Relaxed structures from a DFT study of W at the (10-12)[1-210] symmetric tilt grain boundary in hcp Ru

They can include metastable forms and reference structures, such as a clean host or a free molecule. Learned potentials proposed many of the starting structures, and made any amorphous part.

A periodic cell (Ru127W), relaxed in r2SCAN with the first 24 atoms held:
128
Lattice="5.4082 6.3328 0 -5.4082 6.3328 0 0 0 25.3881" pbc="T T T"
Ru 0 1.257 0
Ru -2.704 3.847 0
Ru 0 3.847 0
Ru 2.704 3.847 0
Ru -2.704 7.59 0
Ru 0 7.59 0
Ru 2.704 7.59 0
Ru 0 10.18 0
Ru -4.056 5.699 1.309
Ru -1.352 5.699 1.309
Ru 1.352 5.699 1.309
Ru 4.056 5.699 1.309
Ru -1.352 2.967 1.952
Ru 1.352 2.968 1.952
Ru -1.352 9.3 1.952
Ru 1.352 9.3 1.952
Ru -1.352 2.967 23.436
Ru 1.352 2.968 23.436
Ru -1.352 9.3 23.436
Ru 1.352 9.3 23.436
Ru -4.056 5.699 24.079
Ru -1.352 5.699 24.079
Ru 1.352 5.699 24.079
Ru 4.056 5.699 24.079
Ru 0 0.972 2.919
Ru -2.704 7.305 2.919
Ru 0 7.305 2.919
Ru 2.705 7.304 2.919
Ru -2.704 4.725 3.443
Ru 0 4.724 3.444
Ru 2.705 4.724 3.443
Ru 0.001 11.057 3.444
Ru -1.352 2.733 4.53
Ru 1.352 2.733 4.531
Ru -1.352 9.065 4.531
Ru 1.351 9.066 4.53
Ru -4.055 6.475 5.023
Ru -1.353 6.475 5.023
Ru 1.353 6.476 5.022
Ru 4.057 6.476 5.022
Ru -2.703 4.46 6.076
Ru 0.001 4.462 6.074
Ru 2.705 4.463 6.073
Ru 0.001 10.794 6.074
Ru 0.001 1.863 6.619
Ru -2.703 8.196 6.619
Ru 0.001 8.195 6.618
Ru 2.705 8.196 6.619
Ru -4.054 6.182 7.668
Ru -1.352 6.182 7.668
Ru 1.35 6.185 7.663
Ru 4.061 6.186 7.663
Ru -1.35 3.591 8.163
Ru 1.356 3.593 8.162
Ru -1.352 9.926 8.162
Ru 1.355 9.924 8.163
Ru 0.002 1.597 9.238
Ru 0.003 7.93 9.238
Ru -2.702 7.932 9.251
Ru 2.706 7.927 9.254
Ru 2.706 5.347 9.772
Ru -2.702 5.352 9.775
Ru 0.004 5.353 9.77
Ru 0 11.686 9.77
Ru -1.349 3.363 10.746
Ru 1.348 3.358 10.744
Ru -1.345 9.691 10.743
Ru 1.352 9.696 10.746
Ru -4.058 6.95 11.381
Ru -1.344 6.949 11.381
Ru 1.349 6.979 11.363
Ru 4.065 6.979 11.362
Ru 0.009 2.47 12.695
Ru 0.024 5.049 12.691
Ru -2.699 5.055 12.691
W 2.709 5.055 12.693
Ru -2.7 8.795 12.695
Ru -0.003 8.803 12.695
Ru 2.708 8.804 12.695
Ru -0.015 11.383 12.69
Ru -4.059 6.947 14.006
Ru -1.344 6.947 14.006
Ru 1.348 6.977 14.023
Ru 4.065 6.977 14.023
Ru -1.348 3.365 14.642
Ru 1.349 3.36 14.645
Ru -1.344 9.692 14.645
Ru 1.353 9.697 14.642
Ru 2.706 5.348 15.617
Ru -2.702 5.353 15.616
Ru 0.004 5.354 15.621
Ru 0 11.687 15.621
Ru 0.001 1.598 16.148
Ru -2.702 7.933 16.135
Ru 0.003 7.931 16.148
Ru 2.706 7.928 16.132
Ru -1.352 3.591 17.225
Ru 1.355 3.593 17.226
Ru -1.353 9.925 17.226
Ru 1.353 9.924 17.225
Ru -4.053 6.184 17.72
Ru -1.352 6.184 17.72
Ru 1.35 6.187 17.725
Ru 4.061 6.188 17.726
Ru 0.002 1.863 18.77
Ru -2.703 8.196 18.769
Ru 0.001 8.195 18.77
Ru 2.706 8.196 18.77
Ru -2.703 4.46 19.31
Ru 0.001 4.463 19.313
Ru 2.705 4.463 19.314
Ru 0.001 10.795 19.313
Ru -4.054 6.474 20.365
Ru -1.352 6.474 20.365
Ru 1.353 6.474 20.365
Ru 4.057 6.474 20.366
Ru -1.351 2.733 20.857
Ru 1.353 2.733 20.857
Ru -1.351 9.066 20.857
Ru 1.353 9.066 20.857
Ru -2.703 4.725 21.946
Ru 0 4.724 21.945
Ru 2.705 4.724 21.946
Ru 0.001 11.057 21.945
Ru 0.001 0.973 22.467
Ru -2.704 7.305 22.468
Ru 0 7.305 22.468
Ru 2.704 7.304 22.467

A periodic cell (Ru127W), relaxed in r2SCAN with the first 24 atoms held:
128
Lattice="5.4082 6.3328 0 -5.4082 6.3328 0 0 0 25.3881" pbc="T T T"
Ru 0 1.257 0
Ru -2.704 3.847 0
Ru 0 3.847 0
Ru 2.704 3.847 0
Ru -2.704 7.59 0
Ru 0 7.59 0
Ru 2.704 7.59 0
Ru 0 10.18 0
Ru -4.056 5.699 1.309
Ru -1.352 5.699 1.309
Ru 1.352 5.699 1.309
Ru 4.056 5.699 1.309
Ru -1.352 2.967 1.952
Ru 1.352 2.968 1.952
Ru -1.352 9.3 1.952
Ru 1.352 9.3 1.952
Ru -1.352 2.967 23.436
Ru 1.352 2.968 23.436
Ru -1.352 9.3 23.436
Ru 1.352 9.3 23.436
Ru -4.056 5.699 24.079
Ru -1.352 5.699 24.079
Ru 1.352 5.699 24.079
Ru 4.056 5.699 24.079
Ru 0 0.972 2.917
Ru -2.704 7.305 2.916
Ru 0.002 7.305 2.917
Ru 2.704 7.302 2.924
Ru -2.704 4.726 3.443
Ru 0.001 4.724 3.442
Ru 2.705 4.726 3.444
Ru 0 11.057 3.442
Ru -1.352 2.732 4.53
Ru 1.346 2.742 4.528
Ru -1.346 9.074 4.528
Ru 1.352 9.065 4.53
Ru -4.055 6.482 5.02
Ru -1.352 6.482 5.02
Ru 1.354 6.474 5.025
Ru 4.056 6.474 5.025
Ru -2.703 4.467 6.075
Ru -0.001 4.463 6.061
Ru 2.705 4.455 6.08
Ru 0.003 10.796 6.061
Ru 0.004 1.869 6.619
Ru -2.703 8.193 6.617
Ru -0.001 8.201 6.619
Ru 2.705 8.199 6.622
Ru -4.068 6.183 7.664
Ru -1.338 6.183 7.664
Ru 1.354 6.196 7.667
Ru 4.057 6.195 7.667
Ru -1.349 3.594 8.165
Ru 1.345 3.602 8.161
Ru -1.341 9.935 8.162
Ru 1.353 9.927 8.165
Ru -0.009 1.596 9.249
Ru 0.013 7.929 9.249
W -2.702 7.937 9.266
Ru 2.706 7.936 9.259
Ru -2.702 5.345 9.777
Ru -0.004 5.357 9.771
Ru 2.706 5.359 9.771
Ru 0.007 11.691 9.77
Ru -1.345 3.355 10.751
Ru 1.357 3.375 10.758
Ru -1.354 9.708 10.759
Ru 1.347 9.687 10.751
Ru 4.063 6.95 11.393
Ru -4.068 6.955 11.4
Ru -1.335 6.955 11.4
Ru 1.352 6.95 11.392
Ru 0.001 2.473 12.7
Ru -2.7 5.07 12.671
Ru 0.002 5.057 12.729
Ru 2.709 5.051 12.704
Ru -2.701 8.8 12.702
Ru 0.006 8.806 12.7
Ru 2.707 8.807 12.699
Ru 0.007 11.39 12.73
Ru -4.051 6.955 14.019
Ru -1.352 6.955 14.018
Ru 1.356 6.957 14.014
Ru 4.057 6.957 14.013
Ru -1.35 3.352 14.652
Ru 1.355 3.352 14.65
Ru -1.35 9.685 14.65
Ru 1.354 9.684 14.652
Ru -2.702 5.347 15.625
Ru 0.002 5.346 15.621
Ru 2.706 5.348 15.62
Ru 0.002 11.679 15.621
Ru 0 1.598 16.143
Ru -2.702 7.928 16.145
Ru 0.004 7.93 16.143
Ru 2.706 7.928 16.144
Ru -1.351 3.589 17.231
Ru 1.353 3.588 17.229
Ru -1.351 9.921 17.229
Ru 1.353 9.921 17.231
Ru -4.055 6.18 17.724
Ru -1.35 6.18 17.724
Ru 1.354 6.181 17.724
Ru 4.057 6.18 17.724
Ru 0.001 1.859 18.774
Ru -2.703 8.192 18.776
Ru 0.001 8.192 18.774
Ru 2.706 8.193 18.776
Ru -2.703 4.46 19.315
Ru 0.001 4.46 19.315
Ru 2.705 4.459 19.314
Ru 0.001 10.793 19.315
Ru -4.055 6.471 20.366
Ru -1.351 6.472 20.366
Ru 1.353 6.471 20.366
Ru 4.057 6.471 20.366
Ru -1.351 2.731 20.859
Ru 1.353 2.731 20.859
Ru -1.351 9.064 20.859
Ru 1.353 9.064 20.859
Ru -2.703 4.723 21.947
Ru 0.001 4.723 21.947
Ru 2.705 4.723 21.947
Ru 0.001 11.056 21.947
Ru 0 0.971 22.468
Ru -2.704 7.304 22.469
Ru 0 7.304 22.469
Ru 2.704 7.304 22.469

A periodic cell (Ru127W), relaxed in r2SCAN with the first 24 atoms held:
128
Lattice="5.4082 6.3328 0 -5.4082 6.3328 0 0 0 25.3881" pbc="T T T"
Ru 0 1.257 0
Ru -2.704 3.847 0
Ru 0 3.847 0
Ru 2.704 3.847 0
Ru -2.704 7.59 0
Ru 0 7.59 0
Ru 2.704 7.59 0
Ru 0 10.18 0
Ru -4.056 5.699 1.309
Ru -1.352 5.699 1.309
Ru 1.352 5.699 1.309
Ru 4.056 5.699 1.309
Ru -1.352 2.967 1.952
Ru 1.352 2.968 1.952
Ru -1.352 9.3 1.952
Ru 1.352 9.3 1.952
Ru -1.352 2.967 23.436
Ru 1.352 2.968 23.436
Ru -1.352 9.3 23.436
Ru 1.352 9.3 23.436
Ru -4.056 5.699 24.079
Ru -1.352 5.699 24.079
Ru 1.352 5.699 24.079
Ru 4.056 5.699 24.079
Ru 0.002 0.973 2.915
Ru -2.704 7.304 2.918
Ru -0.001 7.306 2.915
Ru 2.705 7.305 2.919
Ru -2.703 4.721 3.447
Ru 0 4.724 3.443
Ru 2.705 4.723 3.442
Ru 0.001 11.057 3.443
Ru -1.354 2.731 4.529
Ru 1.353 2.732 4.529
Ru -1.352 9.065 4.529
Ru 1.354 9.063 4.53
Ru -4.056 6.475 5.022
Ru -1.351 6.475 5.022
Ru 1.355 6.478 5.018
Ru 4.055 6.478 5.018
Ru -2.703 4.464 6.073
Ru 0.001 4.463 6.073
Ru 2.705 4.465 6.076
Ru 0.001 10.795 6.073
Ru 0.001 1.869 6.612
Ru -2.703 8.197 6.619
Ru 0.002 8.201 6.612
Ru 2.705 8.187 6.625
Ru -4.054 6.184 7.667
Ru -1.351 6.184 7.667
Ru 1.347 6.177 7.664
Ru 4.065 6.177 7.664
Ru -1.343 3.595 8.157
Ru 1.356 3.58 8.156
Ru -1.352 9.913 8.156
Ru 1.348 9.927 8.157
Ru 0 1.595 9.253
Ru -2.702 7.936 9.255
Ru 0.004 7.928 9.253
Ru 2.706 7.946 9.254
Ru -2.702 5.349 9.78
Ru -0.022 5.357 9.777
W 2.706 5.357 9.781
Ru 0.025 11.689 9.776
Ru -1.346 3.348 10.745
Ru 1.351 3.354 10.749
Ru -1.348 9.686 10.749
Ru 1.348 9.681 10.744
Ru -4.057 6.948 11.396
Ru -1.346 6.949 11.396
Ru 1.335 6.96 11.394
Ru 4.079 6.961 11.394
Ru 0.002 2.482 12.709
Ru 2.708 5.048 12.694
Ru -2.7 5.067 12.701
Ru 0.002 5.067 12.711
Ru -2.701 8.802 12.693
Ru 0.005 8.815 12.708
Ru 2.707 8.808 12.696
Ru 0.006 11.4 12.711
Ru -4.055 6.958 14.011
Ru -1.349 6.958 14.011
Ru 1.356 6.956 14.014
Ru 4.056 6.957 14.014
Ru 1.361 3.358 14.649
Ru -1.356 9.69 14.649
Ru -1.353 3.356 14.651
Ru 1.357 9.689 14.652
Ru -2.702 5.352 15.62
Ru 0.002 5.351 15.62
Ru 2.706 5.356 15.628
Ru 0.002 11.684 15.62
Ru 0.001 1.601 16.144
Ru -2.702 7.933 16.141
Ru 0.002 7.934 16.144
Ru 2.706 7.933 16.143
Ru -1.351 3.591 17.229
Ru 1.353 3.592 17.23
Ru -1.351 9.924 17.23
Ru 1.353 9.923 17.229
Ru -4.055 6.183 17.723
Ru -1.35 6.183 17.722
Ru 1.352 6.184 17.724
Ru 4.059 6.184 17.724
Ru 0.002 1.862 18.775
Ru -2.703 8.194 18.774
Ru 0.001 8.195 18.775
Ru 2.705 8.195 18.775
Ru -2.703 4.462 19.315
Ru 0.001 4.463 19.316
Ru 2.705 4.462 19.315
Ru 0.001 10.796 19.316
Ru -4.055 6.473 20.366
Ru -1.351 6.473 20.366
Ru 1.353 6.473 20.366
Ru 4.057 6.473 20.366
Ru -1.351 2.733 20.859
Ru 1.353 2.733 20.859
Ru -1.351 9.065 20.859
Ru 1.353 9.066 20.859
Ru -2.703 4.724 21.948
Ru 0.001 4.724 21.947
Ru 2.705 4.724 21.947
Ru 0 11.057 21.947
Ru 0 0.972 22.468
Ru -2.704 7.305 22.468
Ru 0 7.305 22.468
Ru 2.704 7.305 22.469

A periodic cell (Ru127W), relaxed in r2SCAN with the first 24 atoms held:
128
Lattice="5.4082 6.3328 0 -5.4082 6.3328 0 0 0 25.3881" pbc="T T T"
Ru 0 1.257 0
Ru -2.704 3.847 0
Ru 0 3.847 0
Ru 2.704 3.847 0
Ru -2.704 7.59 0
Ru 0 7.59 0
Ru 2.704 7.59 0
Ru 0 10.18 0
Ru -4.056 5.699 1.309
Ru -1.352 5.699 1.309
Ru 1.352 5.699 1.309
Ru 4.056 5.699 1.309
Ru -1.352 2.967 1.952
Ru 1.352 2.968 1.952
Ru -1.352 9.3 1.952
Ru 1.352 9.3 1.952
Ru -1.352 2.967 23.436
Ru 1.352 2.968 23.436
Ru -1.352 9.3 23.436
Ru 1.352 9.3 23.436
Ru -4.056 5.699 24.079
Ru -1.352 5.699 24.079
Ru 1.352 5.699 24.079
Ru 4.056 5.699 24.079
Ru 0.001 0.973 2.917
Ru -2.704 7.306 2.918
Ru 0.001 7.305 2.918
Ru 2.704 7.306 2.918
Ru -2.703 4.726 3.442
Ru 0.001 4.726 3.442
Ru 2.705 4.725 3.442
Ru 0 11.058 3.442
Ru -1.352 2.734 4.529
Ru 1.351 2.735 4.527
Ru -1.352 9.066 4.53
Ru 1.353 9.067 4.527
Ru -4.056 6.477 5.021
Ru -1.351 6.474 5.02
Ru 1.353 6.478 5.021
Ru 4.057 6.474 5.025
Ru -2.701 4.465 6.071
Ru -0.001 4.465 6.071
Ru 2.708 4.465 6.071
Ru -0.001 10.798 6.071
Ru 0.001 1.865 6.614
Ru -2.702 8.202 6.614
Ru 0 8.202 6.615
Ru 2.705 8.198 6.614
Ru -4.055 6.186 7.662
Ru -1.351 6.185 7.667
Ru 1.354 6.186 7.662
Ru 4.058 6.186 7.666
Ru -1.35 3.597 8.164
Ru 1.357 3.596 8.151
Ru -1.35 9.92 8.167
Ru 1.351 9.929 8.151
Ru 0.003 1.608 9.247
Ru -2.705 7.939 9.248
Ru 0.006 7.939 9.248
Ru 2.705 7.94 9.247
Ru -2.708 5.347 9.765
Ru 0.008 5.347 9.765
Ru 2.698 5.36 9.764
Ru 0.01 11.694 9.764
Ru 1.352 3.356 10.739
Ru -1.35 9.71 10.747
Ru 1.354 9.689 10.739
Ru -1.351 3.356 10.753
W -1.35 6.924 11.383
Ru -4.074 6.963 11.39
Ru 1.375 6.963 11.391
Ru 4.059 6.96 11.383
Ru 0.016 2.477 12.701
Ru -2.719 5.065 12.721
Ru 0.023 5.065 12.72
Ru 2.717 5.073 12.697
Ru -2.717 8.808 12.692
Ru 0.019 8.808 12.692
Ru 2.694 8.81 12.7
Ru -0.005 11.406 12.697
Ru -4.051 6.952 14.008
Ru -1.35 6.966 14.026
Ru 1.351 6.953 14.008
Ru 4.058 6.96 14.008
Ru -1.35 3.356 14.646
Ru -1.35 9.67 14.644
Ru 1.355 3.351 14.665
Ru 1.353 9.684 14.665
Ru -2.701 5.348 15.62
Ru 0.001 5.349 15.62
Ru 2.712 5.345 15.617
Ru -0.004 11.678 15.617
Ru 0.001 1.595 16.142
Ru -2.708 7.935 16.146
Ru 0.007 7.935 16.147
Ru 2.706 7.928 16.142
Ru -1.351 3.588 17.227
Ru 1.353 3.586 17.233
Ru -1.351 9.926 17.231
Ru 1.353 9.919 17.233
Ru -4.056 6.18 17.723
Ru -1.351 6.18 17.726
Ru 1.355 6.18 17.723
Ru 4.058 6.178 17.72
Ru 0 1.859 18.775
Ru -2.703 8.192 18.776
Ru 0.002 8.192 18.776
Ru 2.707 8.192 18.775
Ru -2.702 4.461 19.314
Ru 0 4.461 19.314
Ru 2.704 4.459 19.315
Ru 0.002 10.792 19.315
Ru -4.056 6.471 20.365
Ru -1.351 6.471 20.367
Ru 1.353 6.471 20.365
Ru 4.057 6.472 20.367
Ru -1.351 2.73 20.86
Ru 1.353 2.731 20.859
Ru -1.351 9.063 20.86
Ru 1.353 9.064 20.859
Ru -2.704 4.723 21.947
Ru 0.001 4.723 21.947
Ru 2.705 4.723 21.947
Ru 0.001 11.056 21.947
Ru 0 0.972 22.469
Ru -2.704 7.304 22.468
Ru 0 7.304 22.468
Ru 2.705 7.304 22.47

A periodic cell (Ru127W), relaxed in r2SCAN with the first 24 atoms held:
128
Lattice="5.4082 6.3328 0 -5.4082 6.3328 0 0 0 25.3881" pbc="T T T"
Ru 0 1.257 0
Ru -2.704 3.847 0
Ru 0 3.847 0
Ru 2.704 3.847 0
Ru -2.704 7.59 0
Ru 0 7.59 0
Ru 2.704 7.59 0
Ru 0 10.18 0
Ru -4.056 5.699 1.309
Ru -1.352 5.699 1.309
Ru 1.352 5.699 1.309
Ru 4.056 5.699 1.309
Ru -1.352 2.967 1.952
Ru 1.352 2.968 1.952
Ru -1.352 9.3 1.952
Ru 1.352 9.3 1.952
Ru -1.352 2.967 23.436
Ru 1.352 2.968 23.436
Ru -1.352 9.3 23.436
Ru 1.352 9.3 23.436
Ru -4.056 5.699 24.079
Ru -1.352 5.699 24.079
Ru 1.352 5.699 24.079
Ru 4.056 5.699 24.079
Ru 0.001 0.97 2.92
Ru -2.703 7.305 2.92
Ru -0.001 7.305 2.92
Ru 2.704 7.303 2.92
Ru -2.703 4.722 3.443
Ru -0.001 4.722 3.443
Ru 2.704 4.723 3.442
Ru 0.001 11.056 3.443
Ru -1.352 2.728 4.533
Ru 1.351 2.73 4.53
Ru -1.352 9.062 4.527
Ru 1.353 9.063 4.53
Ru -4.056 6.473 5.02
Ru -1.351 6.473 5.025
Ru 1.354 6.473 5.02
Ru 4.057 6.473 5.024
Ru -2.703 4.459 6.074
Ru 0.001 4.459 6.074
Ru 2.698 4.469 6.07
Ru 0.009 10.802 6.07
Ru 0.001 1.859 6.62
Ru -2.702 8.197 6.616
Ru 0 8.197 6.615
Ru 2.705 8.192 6.62
Ru -4.055 6.175 7.654
Ru -1.351 6.182 7.668
Ru 1.354 6.175 7.654
Ru 4.058 6.173 7.674
Ru -1.35 3.591 8.164
Ru 1.357 3.587 8.16
Ru -1.35 9.919 8.157
Ru 1.351 9.92 8.161
Ru 0 1.606 9.248
Ru -2.717 7.927 9.25
Ru 0.017 7.927 9.25
Ru 2.708 7.939 9.248
Ru -2.705 5.351 9.771
Ru 0.005 5.351 9.771
Ru 2.692 5.356 9.779
Ru 0.016 11.688 9.779
Ru 1.334 3.343 10.74
Ru 1.373 9.676 10.74
Ru -1.351 3.355 10.754
W -1.35 9.704 10.754
Ru -1.349 6.929 11.378
Ru -4.052 6.96 11.387
Ru 1.355 6.961 11.387
Ru 4.059 6.955 11.385
Ru 0.009 2.471 12.705
Ru -2.701 5.058 12.712
Ru 0.007 5.059 12.712
Ru 2.709 5.069 12.697
Ru -2.706 8.803 12.708
Ru 0.008 8.802 12.708
Ru 2.701 8.804 12.705
Ru 0.004 11.402 12.698
Ru -4.058 6.957 14.019
Ru -1.349 6.96 13.995
Ru 1.359 6.957 14.019
Ru 4.059 6.952 14.007
Ru -1.35 3.362 14.648
Ru -1.35 9.693 14.646
Ru 1.349 3.364 14.654
Ru 1.359 9.697 14.654
Ru -2.7 5.354 15.623
Ru 0 5.354 15.623
Ru 2.708 5.357 15.623
Ru 0 11.69 15.623
Ru 0.001 1.602 16.143
Ru -2.702 7.934 16.14
Ru 0.002 7.934 16.139
Ru 2.707 7.935 16.143
Ru -1.351 3.593 17.227
Ru 1.353 3.594 17.231
Ru -1.351 9.922 17.227
Ru 1.353 9.927 17.231
Ru -4.055 6.186 17.723
Ru -1.35 6.187 17.724
Ru 1.354 6.186 17.723
Ru 4.058 6.185 17.725
Ru 0.002 1.863 18.774
Ru -2.702 8.197 18.773
Ru 0.001 8.197 18.773
Ru 2.706 8.196 18.774
Ru -2.703 4.464 19.315
Ru 0.001 4.464 19.315
Ru 2.705 4.464 19.314
Ru 0.001 10.796 19.314
Ru -4.055 6.475 20.366
Ru -1.351 6.475 20.366
Ru 1.353 6.475 20.366
Ru 4.057 6.474 20.366
Ru -1.351 2.733 20.858
Ru 1.353 2.734 20.858
Ru -1.351 9.066 20.859
Ru 1.353 9.066 20.858
Ru -2.703 4.724 21.947
Ru 0.001 4.724 21.947
Ru 2.705 4.724 21.947
Ru 0.001 11.057 21.947
Ru 0.001 0.972 22.469
Ru -2.704 7.305 22.468
Ru 0.001 7.305 22.468
Ru 2.704 7.305 22.469

A periodic cell (Ru127W), relaxed in r2SCAN with the first 24 atoms held:
128
Lattice="5.4082 6.3328 0 -5.4082 6.3328 0 0 0 25.3881" pbc="T T T"
Ru 0 1.257 0
Ru -2.704 3.847 0
Ru 0 3.847 0
Ru 2.704 3.847 0
Ru -2.704 7.59 0
Ru 0 7.59 0
Ru 2.704 7.59 0
Ru 0 10.18 0
Ru -4.056 5.699 1.309
Ru -1.352 5.699 1.309
Ru 1.352 5.699 1.309
Ru 4.056 5.699 1.309
Ru -1.352 2.967 1.952
Ru 1.352 2.968 1.952
Ru -1.352 9.3 1.952
Ru 1.352 9.3 1.952
Ru -1.352 2.967 23.436
Ru 1.352 2.968 23.436
Ru -1.352 9.3 23.436
Ru 1.352 9.3 23.436
Ru -4.056 5.699 24.079
Ru -1.352 5.699 24.079
Ru 1.352 5.699 24.079
Ru 4.056 5.699 24.079
Ru 0 0.972 2.918
Ru -2.704 7.305 2.917
Ru 0.001 7.305 2.918
Ru 2.704 7.305 2.917
Ru -2.704 4.725 3.44
Ru 0 4.725 3.442
Ru 2.705 4.724 3.442
Ru 0.001 11.057 3.441
Ru -1.352 2.732 4.529
Ru 1.351 2.732 4.529
Ru -1.352 9.065 4.529
Ru 1.352 9.065 4.529
Ru -4.055 6.476 5.021
Ru -1.352 6.476 5.021
Ru 1.354 6.474 5.022
Ru 4.056 6.473 5.022
Ru -2.703 4.462 6.07
Ru 0 4.463 6.069
Ru 2.705 4.461 6.073
Ru 0.003 10.796 6.069
Ru 0.002 1.862 6.615
Ru -2.703 8.194 6.615
Ru 0.001 8.195 6.615
Ru 2.705 8.195 6.618
Ru -4.053 6.183 7.663
Ru -1.352 6.183 7.663
Ru 1.355 6.182 7.663
Ru 4.056 6.182 7.663
Ru -1.35 3.59 8.154
Ru 1.357 3.594 8.156
Ru -1.353 9.928 8.156
Ru 1.354 9.922 8.154
Ru 0.002 1.599 9.246
Ru 0.002 7.932 9.246
Ru 2.706 7.931 9.245
Ru -2.702 7.941 9.253
Ru 2.706 5.346 9.768
Ru -2.702 5.358 9.77
Ru 0.004 5.357 9.759
Ru -0.001 11.69 9.759
Ru -1.351 3.362 10.731
Ru 1.338 3.355 10.746
Ru -1.335 9.687 10.747
Ru 1.354 9.695 10.731
Ru -4.062 6.947 11.382
Ru -1.341 6.947 11.382
Ru 1.347 6.956 11.377
Ru 4.067 6.956 11.377
Ru -0.054 2.472 12.695
Ru -2.7 5.072 12.693
Ru 0.009 5.052 12.69
Ru 2.708 5.079 12.691
W -2.701 8.809 12.695
Ru 0.06 8.804 12.695
Ru 2.707 8.807 12.695
Ru -0.001 11.385 12.692
Ru -4.063 6.946 14.005
Ru -1.341 6.945 14.005
Ru 1.346 6.953 14.009
Ru 4.066 6.954 14.009
Ru 1.339 3.357 14.641
Ru -1.334 9.69 14.641
Ru -1.351 3.365 14.656
Ru 1.355 9.698 14.656
Ru 2.706 5.348 15.623
Ru -2.702 5.36 15.62
Ru 0.005 5.359 15.632
Ru -0.001 11.692 15.631
Ru 0.002 1.601 16.14
Ru -2.702 7.943 16.133
Ru 0.002 7.934 16.14
Ru 2.706 7.933 16.14
Ru -1.351 3.59 17.234
Ru 1.356 3.595 17.232
Ru -1.354 9.928 17.232
Ru 1.353 9.923 17.234
Ru -4.053 6.186 17.725
Ru -1.352 6.186 17.725
Ru 1.355 6.185 17.725
Ru 4.057 6.185 17.725
Ru 0.002 1.863 18.774
Ru -2.703 8.194 18.773
Ru 0.001 8.196 18.774
Ru 2.706 8.196 18.771
Ru -2.703 4.463 19.317
Ru 0 4.464 19.318
Ru 2.705 4.462 19.314
Ru 0.002 10.798 19.318
Ru -4.055 6.475 20.366
Ru -1.351 6.475 20.366
Ru 1.354 6.473 20.366
Ru 4.056 6.473 20.366
Ru -1.351 2.733 20.859
Ru 1.353 2.733 20.859
Ru -1.351 9.066 20.859
Ru 1.353 9.066 20.859
Ru -2.703 4.725 21.949
Ru 0.001 4.725 21.948
Ru 2.705 4.724 21.947
Ru 0.001 11.057 21.948
Ru 0 0.973 22.468
Ru -2.704 7.305 22.469
Ru 0.001 7.305 22.468
Ru 2.704 7.305 22.469

A slab (Ru127W), relaxed in r2SCAN with the first 24 atoms held:
128
Lattice="5.4082 6.3328 0 -5.4082 6.3328 0 0 0 37.48" pbc="T T F"
Ru -1.355 2.979 18.369
Ru 1.349 2.979 18.369
Ru -1.355 9.312 18.369
Ru 1.349 9.312 18.369
Ru -4.059 5.704 19.002
Ru -1.355 5.704 19.002
Ru 1.349 5.704 19.002
Ru 4.053 5.704 19.002
Ru -0.003 1.263 20.306
Ru -2.707 3.853 20.322
Ru -0.003 3.853 20.322
Ru 2.701 3.853 20.322
Ru -2.707 7.596 20.306
Ru -0.003 7.596 20.306
Ru 2.701 7.596 20.306
Ru -0.003 10.186 20.322
Ru -4.059 5.711 21.623
Ru -1.355 5.711 21.623
Ru 1.349 5.712 21.623
Ru 4.053 5.711 21.623
Ru -1.355 2.977 22.276
Ru 1.349 2.977 22.276
Ru -1.355 9.31 22.276
Ru 1.349 9.31 22.276
Ru -4.079 6.775 6.477
Ru -1.358 6.778 6.461
Ru 1.363 6.774 6.476
Ru 4.05 6.771 6.488
Ru -0.014 2.428 7.445
Ru -2.724 8.765 7.42
Ru 0.012 8.764 7.419
Ru 2.709 8.761 7.445
Ru -2.72 5.082 7.885
Ru 0.007 5.082 7.885
Ru 2.709 5.084 7.918
Ru -0.013 11.417 7.92
Ru -4.066 7.074 8.934
W -1.357 7.063 8.921
Ru 1.352 7.073 8.934
Ru 4.051 7.074 8.951
Ru -1.357 3.333 9.513
Ru 1.354 3.329 9.507
Ru -1.356 9.692 9.511
Ru 1.342 9.661 9.507
Ru -2.71 5.317 10.541
Ru -0.004 5.317 10.541
Ru 2.691 5.335 10.548
Ru 0.004 11.667 10.549
Ru -0.003 1.603 11.077
Ru -2.715 7.938 11.079
Ru 0.002 7.938 11.079
Ru 2.698 7.935 11.076
Ru -1.357 3.619 12.139
Ru 1.348 3.617 12.143
Ru -1.357 9.939 12.127
Ru 1.347 9.95 12.143
Ru -4.059 6.195 12.643
Ru -1.357 6.2 12.642
Ru 1.346 6.195 12.643
Ru 4.052 6.196 12.643
Ru -0.004 1.872 13.703
Ru -2.707 8.209 13.706
Ru -0.006 8.209 13.706
Ru 2.699 8.205 13.702
Ru -2.707 4.47 14.236
Ru -0.005 4.47 14.236
Ru 2.702 4.468 14.233
Ru -0.006 10.801 14.233
Ru -4.061 6.485 15.286
Ru -1.356 6.482 15.286
Ru 1.349 6.486 15.286
Ru 4.052 6.482 15.284
Ru -1.356 2.74 15.788
Ru 1.347 2.741 15.788
Ru -1.356 9.074 15.785
Ru 1.348 9.074 15.788
Ru -2.707 4.731 16.863
Ru -0.003 4.731 16.863
Ru 2.701 4.731 16.863
Ru -0.003 11.063 16.863
Ru -0.003 0.982 17.398
Ru -2.708 7.314 17.398
Ru -0.003 7.314 17.399
Ru 2.7 7.315 17.398
Ru -0.003 0.98 23.232
Ru -2.707 7.313 23.232
Ru -0.003 7.313 23.232
Ru 2.701 7.313 23.232
Ru -2.706 4.73 23.767
Ru -0.002 4.73 23.766
Ru 2.702 4.73 23.767
Ru -0.002 11.063 23.767
Ru -1.355 2.743 24.86
Ru 1.349 2.742 24.86
Ru -1.355 9.075 24.86
Ru 1.349 9.075 24.86
Ru -4.058 6.49 25.33
Ru -1.354 6.49 25.33
Ru 1.35 6.49 25.33
Ru 4.054 6.49 25.33
Ru -2.707 4.472 26.396
Ru -0.003 4.472 26.396
Ru 2.701 4.472 26.396
Ru -0.003 10.805 26.396
Ru -0.002 1.861 26.942
Ru -2.706 8.193 26.942
Ru -0.002 8.193 26.942
Ru 2.702 8.194 26.942
Ru -4.058 6.204 27.968
Ru -1.354 6.204 27.968
Ru 1.351 6.204 27.968
Ru 4.055 6.204 27.968
Ru -1.355 3.608 28.525
Ru 1.349 3.608 28.525
Ru -1.355 9.941 28.525
Ru 1.349 9.941 28.525
Ru -0.003 1.622 29.576
Ru -2.707 7.955 29.576
Ru -0.003 7.955 29.576
Ru 2.702 7.955 29.576
Ru -2.705 5.313 30.031
Ru -0.001 5.313 30.031
Ru 2.703 5.313 30.031
Ru -0.001 11.645 30.031
Ru -1.355 3.325 30.985
Ru 1.349 3.325 30.985
Ru -1.355 9.658 30.985
Ru 1.349 9.658 30.985
